Relaxed structures from a DFT study of MgCp2 adsorbed on hydroxylated monoclinic HfO2(-111), with 2.3 terminal OH, 2.3 bridging OH and 2.3 H2O per nm²

They can include metastable forms and reference structures, such as a clean host or a free molecule. Learned potentials proposed many of the starting structures, and made any amorphous part.

A slab (C10H34Hf36MgO84), relaxed in r2SCAN+rVV10 with the first 54 atoms held:
165
Lattice="11.8704 0 0 -4.9449 11.0328 0 0 0 32" pbc="T T F"
H 5.781 0.335 5.001
H 0.175 4.016 5.002
H 6.436 7.677 5
H 2.74 1.61 5.149
H 3.403 8.965 5.148
O 3.085 2.509 5.249
H 2.27 3.106 5.204
H 9.008 5.277 5.155
O -2.521 6.178 5.25
H 8.532 6.772 5.204
O 3.746 9.864 5.249
H 2.93 10.46 5.204
O 6.57 0.337 5.549
O 7.226 7.679 5.548
O 0.965 4.016 5.55
H 7.351 2.435 5.778
H 1.745 6.111 5.779
H -3.86 9.795 5.774
O 7.866 3.129 6.224
O 2.26 6.805 6.224
O -3.345 10.486 6.223
O 10.631 0.476 6.784
O 5.026 4.154 6.785
O -0.58 7.831 6.784
O 4.208 0.469 6.934
O -1.397 4.146 6.936
O 4.867 7.824 6.936
Hf 9.511 2.274 7.338
Hf 3.906 5.952 7.338
Hf -1.699 9.63 7.337
Hf 3.778 2.548 7.42
Hf -1.828 6.225 7.42
Hf 4.438 9.903 7.42
O 8.237 0.675 7.487
O 2.632 4.353 7.487
O -2.974 8.031 7.483
Hf 6.253 0.118 7.598
O 1.75 1.951 7.561
Hf 0.649 3.796 7.598
O 8.016 5.628 7.565
Hf 6.913 7.473 7.598
O 2.41 9.307 7.561
Hf 0.501 0.396 7.899
Hf 6.766 4.074 7.9
Hf 1.161 7.751 7.899
O 5.815 2.093 8.199
O 0.21 5.771 8.199
O 6.476 9.449 8.198
O -0.583 2.231 8.48
O 5.682 5.909 8.48
O 0.077 9.586 8.479
O 8.479 3.11 8.806
O 2.873 6.789 8.806
O -2.731 10.466 8.805
O 3.751 2.863 9.451
O -1.867 6.53 9.457
O 4.408 10.222 9.454
O 6.626 0.173 9.844
O 1.014 3.858 9.841
O 7.282 7.512 9.838
O 0.196 0.292 10.027
O 6.473 3.976 10.02
O 0.86 7.645 10.021
Hf 5.47 1.997 10.354
Hf -0.149 5.675 10.35
Hf 6.126 9.349 10.355
O 4.201 0.418 10.56
O -1.402 4.087 10.57
Hf 5.997 5.973 10.623
O 4.862 7.761 10.554
Hf 0.39 9.655 10.617
Hf -0.264 2.304 10.654
Hf 8.524 3.502 10.818
O 4.041 5.367 10.841
Hf 2.911 7.182 10.798
O -1.559 9.032 10.831
Hf -2.703 10.849 10.799
O 9.663 1.685 10.88
Hf 8.398 0.094 11.038
Hf 2.789 3.775 11.023
Hf -2.821 7.454 11.041
O 1.772 1.82 11.355
O 8.023 5.486 11.402
O 2.424 9.166 11.374
O 7.255 1.968 11.57
O 1.623 5.63 11.589
O -3.971 9.286 11.562
O 4.503 2.906 11.924
O -1.118 6.541 11.944
O 5.125 10.171 11.943
O 6.036 6.399 12.644
O 0.427 10.063 12.614
O -0.208 2.744 12.67
O 3.247 7.246 12.922
O -2.339 10.933 12.908
O 8.905 3.654 13.022
O 8.017 0.001 13.168
O 2.432 3.692 13.162
O -3.173 7.369 13.195
Hf 1.498 1.69 13.493
Hf 7.756 5.413 13.537
Hf 2.15 9.09 13.504
O 0.186 0.128 13.555
Hf 1.988 5.677 13.709
O 0.875 7.526 13.723
Hf 7.61 1.992 13.765
O 6.499 3.839 13.753
Hf -3.602 9.385 13.772
O 5.628 1.437 13.91
Hf 4.471 3.241 13.949
Hf -1.111 6.977 13.96
Hf 5.151 10.602 13.967
O 0.034 5.119 14.088
Hf 4.983 7.2 14.123
O 6.349 8.754 14.135
Hf -0.604 10.895 14.096
Hf -1.232 3.471 14.246
O 9.634 1.587 14.351
O -1.553 8.98 14.399
O 3.958 5.309 14.464
O 3.251 1.657 14.61
O 3.887 8.988 14.609
O -2.443 5.452 14.856
O 0.441 2.453 15.108
O 6.539 6.17 15.218
O 1.043 10.012 15.184
H 1.566 10.695 15.636
O -3.58 10.142 15.71
O 7.31 1.796 15.813
O 1.868 6.286 15.874
H 7.054 6.655 15.878
H 0.621 2.464 16.059
O 5.221 3.374 16.103
H 5.596 4.271 16.104
H 0.934 6.592 16.124
O -0.596 7.06 16.121
H 6.833 10.507 16.1
O 5.838 10.728 16.093
H 6.016 2.759 16.166
H 8.111 1.765 16.343
H -0.535 8.001 16.322
H -2.999 9.713 16.343
H 8.996 3.698 16.376
H -0.334 4.88 16.357
H 10.691 0.58 16.491
H 2.273 5.779 16.583
C 9.912 3.382 16.864
Mg -2.132 6.019 16.881
C -0.738 4.12 17.014
H 7.258 8.06 17.156
C 7.945 7.442 17.723
C 9.977 2.289 17.759
C 0.069 3.428 17.936
H 6.889 5.476 17.929
H 9.171 1.607 18
H 1.075 3.704 18.225
C 7.736 6.103 18.166
H -2.312 8.903 18.231
C -2.733 7.91 18.326
C -0.646 2.312 18.397
C 8.8 5.759 19.029
H -0.305 1.602 19.137
C -2.203 6.873 19.123
H 8.944 4.801 19.507
H -1.293 6.918 19.703

A slab (C10H34Hf36MgO84), relaxed in r2SCAN+rVV10 with the first 54 atoms held:
165
Lattice="11.8704 0 0 -4.9449 11.0328 0 0 0 32" pbc="T T F"
H 5.781 0.335 5.001
H 0.175 4.016 5.002
H 6.436 7.677 5
H 2.74 1.61 5.149
H 3.403 8.965 5.148
O 3.085 2.509 5.249
H 2.27 3.106 5.204
H 9.008 5.277 5.155
O -2.521 6.178 5.25
H 8.532 6.772 5.204
O 3.746 9.864 5.249
H 2.93 10.46 5.204
O 6.57 0.337 5.549
O 7.226 7.679 5.548
O 0.965 4.016 5.55
H 7.351 2.435 5.778
H 1.745 6.111 5.779
H -3.86 9.795 5.774
O 7.866 3.129 6.224
O 2.26 6.805 6.224
O -3.345 10.486 6.223
O 10.631 0.476 6.784
O 5.026 4.154 6.785
O -0.58 7.831 6.784
O 4.208 0.469 6.934
O -1.397 4.146 6.936
O 4.867 7.824 6.936
Hf 9.511 2.274 7.338
Hf 3.906 5.952 7.338
Hf -1.699 9.63 7.337
Hf 3.778 2.548 7.42
Hf -1.828 6.225 7.42
Hf 4.438 9.903 7.42
O 8.237 0.675 7.487
O 2.632 4.353 7.487
O -2.974 8.031 7.483
Hf 6.253 0.118 7.598
O 1.75 1.951 7.561
Hf 0.649 3.796 7.598
O 8.016 5.628 7.565
Hf 6.913 7.473 7.598
O 2.41 9.307 7.561
Hf 0.501 0.396 7.899
Hf 6.766 4.074 7.9
Hf 1.161 7.751 7.899
O 5.815 2.093 8.199
O 0.21 5.771 8.199
O 6.476 9.449 8.198
O -0.583 2.231 8.48
O 5.682 5.909 8.48
O 0.077 9.586 8.479
O 8.479 3.11 8.806
O 2.873 6.789 8.806
O -2.731 10.466 8.805
O 3.737 2.848 9.463
O -1.866 6.524 9.459
O 4.399 10.2 9.46
O 6.618 0.162 9.84
O 1.014 3.838 9.84
O 7.279 7.515 9.838
O 0.206 0.293 10.022
O 6.47 3.969 10.022
O 0.864 7.646 10.022
Hf 5.459 1.996 10.363
Hf -0.141 5.67 10.361
Hf 6.121 9.348 10.36
O 4.205 0.415 10.608
Hf -0.264 2.293 10.621
O -1.399 4.09 10.605
Hf 6 5.969 10.617
O 4.867 7.768 10.612
Hf 0.397 9.646 10.617
O 9.647 1.682 10.814
Hf 8.511 3.484 10.81
O 4.04 5.361 10.809
Hf 2.903 7.159 10.813
O -1.564 9.038 10.812
Hf -2.701 10.841 10.809
Hf 8.394 0.099 11.038
Hf 2.787 3.781 11.047
Hf -2.816 7.454 11.037
O 1.77 1.807 11.401
O 8.036 5.48 11.396
O 2.433 9.156 11.397
O 7.233 1.938 11.576
O 1.627 5.613 11.577
O -3.978 9.292 11.571
O 4.518 2.938 11.946
O -1.092 6.597 11.94
O 5.176 10.283 11.94
O -0.25 2.648 12.637
O 6.013 6.306 12.632
O 0.412 9.993 12.626
O 8.833 3.541 12.945
O 3.23 7.213 12.949
O -2.38 10.895 12.937
O 2.431 3.677 13.201
O -3.173 7.354 13.183
O 3.094 11.026 13.182
Hf 1.48 1.699 13.526
Hf 7.747 5.377 13.524
Hf 2.14 9.054 13.526
Hf 7.595 1.956 13.798
Hf 1.994 5.645 13.823
O 0.893 7.496 13.847
Hf -3.615 9.322 13.794
O 0.236 0.138 13.865
O 5.605 1.408 13.878
O 6.516 3.811 13.921
O 0.009 5.089 13.928
O 6.268 8.769 13.9
Hf 4.475 3.22 13.984
Hf -1.132 6.905 13.972
Hf 5.129 10.58 13.975
Hf -1.274 3.501 14.108
Hf 4.998 7.179 14.098
Hf -0.611 10.854 14.091
O 9.632 1.622 14.484
O 4.044 5.288 14.485
O -1.578 8.978 14.477
O 3.22 1.617 14.63
O 9.489 5.309 14.631
O 3.885 8.98 14.633
O 0.382 2.64 15.204
O 6.68 6.36 15.18
O 1.044 10.011 15.19
H 7.19 7.077 15.6
H 1.562 10.724 15.614
H 0.894 3.32 15.671
O 7.241 1.569 15.829
O -3.945 9.048 15.848
O 1.663 5.482 15.872
O -0.454 6.958 16.15
H 5.933 2.471 16.181
O 5.121 3.076 16.175
H 0.367 6.356 16.192
H -0.105 7.856 16.242
H 6.642 10.012 16.189
O 5.82 10.597 16.158
H 11.091 0.467 16.281
H 8.016 1.605 16.399
H 5.458 3.942 16.446
H -3.146 9.055 16.384
H 7.943 4.025 16.481
H 2.405 5.563 16.48
H 4.484 5.743 16.728
H -2.479 6.066 17.416
C 8.148 4.221 17.523
H 5.645 8.069 17.46
C 4.679 6.067 17.743
C 8.89 5.323 18.02
C 5.306 7.284 18.122
H 7.108 2.548 18.579
C 7.705 3.447 18.628
Mg 6.702 5.547 18.77
C 4.371 5.342 18.923
H 3.898 4.371 18.963
C 8.905 5.231 19.435
C 5.386 7.306 19.537
C 8.173 4.073 19.811
C 4.812 6.105 20.03
H -2.459 5.906 20.109
H 5.794 8.108 20.134
H 8.011 3.724 20.82
H 4.72 5.827 21.07
